Relaxed structures: amorphous La74Sc26 oxide

A learned potential made each cell by melting and quenching, and DFT then relaxed it at 0 K.

A cell of the glass, with its volume free (La29O60Sc11), relaxed in r2SCAN+rVV10:
100
Lattice="11.5862 0 0 0 11.5862 0 0 0 11.5862" pbc="T T T"
O 7.401 2.076 0.084
La 1.177 2.27 0.266
O 10.206 2.673 0.3
Sc 6.965 4.01 0.259
La 4.941 1.553 0.445
O 2.983 6.686 0.721
O 0.051 0.22 0.956
O 8.207 9.838 1.086
La 9.094 0.536 1.239
O 9.598 5.708 1.24
O 5.522 8.415 1.329
O 0.492 4.408 1.594
O 6.417 5.515 1.594
O 2.895 2.651 1.735
La 3.208 9.036 1.699
Sc 6.199 10.342 1.72
La 0.139 6.881 1.803
Sc 10.178 3.823 1.875
O 0.892 9.204 1.915
La 7.998 7.628 2.048
O 4.294 11.188 2
La 3.821 4.8 2.205
O 5.65 3.093 2.325
O 6.999 0.465 2.518
O 11.333 2.27 3.12
Sc 6.823 4.465 3.312
O 1.863 5.743 3.306
La 0.452 11.543 3.287
O 8.728 3.629 3.363
O 9.591 11.159 3.503
La 4.267 1.465 3.569
Sc 1.161 3.774 3.557
O 6.854 9.412 3.557
O 10.793 7.524 3.774
O 7.586 6.25 3.888
O 3.531 8.374 4.124
Sc 7.468 11.22 4.228
O 5.097 5.106 4.316
O 2.983 3.358 4.362
O 2.363 0.448 4.541
La 5.728 7.474 4.667
O 5.594 0.24 5.042
La 1.566 7.248 4.964
O 11.531 4.233 5.086
La 9.534 5.917 5.075
La 9.848 2.303 5.19
La 10.285 9.499 5.168
La 3.665 10.299 5.642
O 11.199 0.395 5.714
O 8.58 8.11 5.687
O 1.083 9.477 5.731
Sc 3.887 4.318 5.867
O 8.314 0.464 5.963
O 2.829 5.949 6.426
O 5.392 8.998 6.381
O 8.789 4.226 6.496
O 11.233 6.709 6.596
La 1.548 1.15 6.861
O 6.149 6.511 7.049
La 6.168 1.133 7.124
O 5.333 3.471 7.102
O 2.5 3.289 7.17
La 0.63 4.594 7.348
O 3.809 0.473 7.424
La 7.37 8.674 7.482
O 11.105 2.461 7.661
O 10.372 9.407 7.651
Sc 0.998 9.511 7.778
O 3.001 9.477 7.808
La 7.18 4.685 7.941
La 4.078 7.42 7.926
La 9.812 0.141 7.999
Sc 10.609 7.413 8.338
O 7.293 10.931 8.495
O 8.2 2.096 8.596
O 0.675 11.248 8.69
O 0.948 7.834 8.907
O 8.706 7.404 9.002
La 3.738 3.24 9.225
O 10.747 5.511 9.319
O 5.478 1.504 9.49
O 3.615 5.819 9.525
O 5.529 8.441 9.559
La 3.971 10.872 9.557
La 9.953 3.233 9.662
Sc 7.32 0.916 10.009
O 1.411 3.836 9.992
O 8.104 4.671 10.285
O 9.226 11.509 10.421
La 1.521 6.102 10.468
La 7.691 9.428 10.514
O 3.022 1.371 10.63
Sc 9.288 6.349 10.778
O 2.564 9.737 11.073
O 5.146 4.025 11.15
La 5.249 6.762 11.237
La 0.331 9.961 11.175
O 10.88 7.698 11.256
O 6.102 11.086 11.28
O 7.647 7.282 11.42

A cell of the glass, with its volume free (La29O60Sc11), relaxed in r2SCAN+rVV10:
100
Lattice="11.7194 0 0 0 11.7194 0 0 0 11.7194" pbc="T T T"
O 8.755 7.748 0.046
O 6.654 4.076 0.137
La 8.586 2.447 0.266
O 8.383 10.848 0.32
O 11.463 9.739 0.45
O 0.487 5.576 0.452
La 1.233 1.642 0.625
La 10.949 7.589 0.928
O 10.512 1.025 1.021
La 5.179 2.114 1.05
O 3.237 4.081 0.966
Sc 2.305 6.076 1.054
La 7.059 8.983 1.128
La 5.433 5.641 1.353
Sc 2.871 9.434 1.436
O 1.595 7.913 1.824
O 2.497 11.13 2.332
O 6.367 0.683 2.431
O 4.626 9.205 2.388
La 8.87 0.123 2.642
O 8.799 2.719 2.557
O 6.778 7.11 2.682
O 0.854 2.502 2.841
O 5.426 3.784 2.825
O 3.489 6.216 2.856
O 10.406 6.593 2.994
La 10.666 4.204 3.212
O 8.719 9.291 3.159
La 2.925 3.871 3.457
La 4.645 11.257 3.615
Sc 8.577 7.033 3.689
O 3.622 1.656 3.767
La 1.247 0.426 4.022
La 1.291 7.331 4.127
La 7.082 3.037 4.168
O 10.652 11.413 4.185
O 0.928 5.115 4.257
O 8.308 5.116 4.28
La 5.053 7.595 4.275
O 8.131 0.926 4.751
Sc 9.838 9.59 4.836
O 11.618 8.781 5.244
O 10.334 3.651 5.42
O 3.026 11.257 5.429
O 5.619 9.707 5.54
O 3.128 7.571 5.635
O 8.913 7.66 5.592
La 10.281 1.372 5.917
O 3.27 4.169 5.861
O 1.156 1.911 6.006
O 5.889 2.035 6.239
O 6.049 6.591 6.208
La 3.541 1.831 6.255
La 6.925 11.675 6.43
La 0.81 4.252 6.499
La 8.883 5.344 6.546
O 8.968 10.262 6.546
La 3.262 9.578 7.048
La 4.056 5.913 7.347
O 11.021 5.897 7.332
La 7.044 8.431 7.256
La 11.074 8.139 7.447
O 11.244 0.068 7.583
O 8.532 1.214 7.604
O 1.439 8.574 8.034
O 11.088 3.025 8.161
O 7.937 3.927 8.24
Sc 9.534 11.19 8.371
O 4.791 8.137 8.5
O 3.596 2.347 8.552
O 1.991 5.096 8.575
O 8.484 7.087 8.585
O 5.698 0.054 8.732
La 1.129 1.295 8.743
La 6.003 2.467 8.655
O 2.708 11.077 8.828
Sc 9.364 2.609 8.903
O 5.272 4.77 9.111
O 7.941 9.894 9.076
O 10.51 9.909 9.535
La 11.585 5.085 9.86
O 9.288 0.83 10.048
Sc 9.212 8.404 9.989
La 7.381 5.491 10.084
O 11.053 7.404 10.088
La 1.096 9.546 10.127
La 3.225 4.027 10.233
Sc 4.14 11.394 10.18
Sc 7.163 11.299 10.358
O 1.123 3.014 10.517
O 9.445 3.976 10.516
Sc 4.641 8.19 10.504
O 0.549 0.149 10.648
O 6.613 1.496 10.912
O 5.702 10.103 11.031
O 3.206 9.616 11.197
O 3.469 6.65 11.322
O 3.542 1.178 11.384
O 6.141 7.223 11.359
Sc 10.415 11.268 11.39
